Relaxed point defects in Hg2SnSiP4 (I-4)

Each is one defect in a periodic cell, named by the atoms that it adds and removes. Nearby atoms may have rearranged, and its site needn't be the most stable one. Unless it was free, the lattice is the bulk crystal's, which may come from another functional.

One interstitial Hg atom (Hg17P32Si8Sn8), relaxed in r2SCAN with the lattice free:
65
Lattice="-11.6692 -0.0042 -0.0256 -0.0042 -11.6536 -0.0036 -17.4854 -17.4833 11.1377" pbc="T T T"
Hg -11.62 -11.259 0.005
Sn -8.724 -8.737 0.019
Hg -0.098 -5.765 0.042
Sn -8.802 -2.957 -0.007
Hg -5.863 -11.688 0.081
Hg -2.844 -3.042 1.052
P -7.452 -13.076 1.51
P -4.199 -10.355 1.496
P -13.323 -7.211 1.468
P -7.424 -7.183 1.517
P -10.071 -4.542 1.52
P -13.07 -12.859 1.616
P -9.966 -10.304 1.565
P -4.388 -4.759 1.569
Hg -5.885 -14.707 2.798
Si -14.529 -11.654 2.812
Si -8.716 -11.724 2.826
Hg -5.829 -8.794 2.798
Hg -11.686 -8.724 2.772
Si -14.691 -5.976 2.821
Si -8.765 -5.878 2.809
Hg -11.566 -14.578 2.871
P -13.332 -16.228 3.998
P -15.921 -13.025 3.994
P -7.41 -10.386 4.1
P -13.21 -10.34 4.088
P -10.101 -7.181 4.106
P -7.44 -16.273 4.155
P -10.012 -13.001 4.178
P -15.96 -7.259 4.161
Sn -11.785 -17.516 5.482
Hg -14.629 -14.618 5.529
Sn -17.468 -11.731 5.508
Hg -20.458 -20.449 5.576
Sn -17.514 -17.549 5.642
Hg -20.208 -14.551 5.601
Sn -11.67 -11.682 5.576
Hg -14.514 -8.765 5.568
P -22.189 -15.745 6.834
P -16 -21.935 6.931
P -18.682 -19.306 7.041
P -13.043 -13.247 7.028
P -22.092 -21.758 7.053
P -13.041 -19.051 7.075
P -16.189 -15.923 7.083
P -18.762 -13.193 7.12
Si -17.288 -20.674 8.204
Si -23.463 -20.465 8.317
Si -23.422 -14.54 8.311
Hg -14.627 -23.462 8.425
Hg -20.422 -23.218 8.41
Hg -21.702 -17.522 8.356
Hg -14.648 -17.516 8.439
Si -17.479 -14.568 8.385
P -18.916 -15.912 9.49
P -21.998 -24.955 9.575
P -24.77 -21.787 9.613
P -18.774 -21.669 9.573
P -16.214 -19.198 9.63
P -24.672 -15.903 9.65
Sn -19.401 -19.035 9.673
P -16.2 -24.945 9.75
P -22.146 -19.418 9.802
Hg -23.384 -23.389 11.005
Sn -20.408 -26.266 11.089
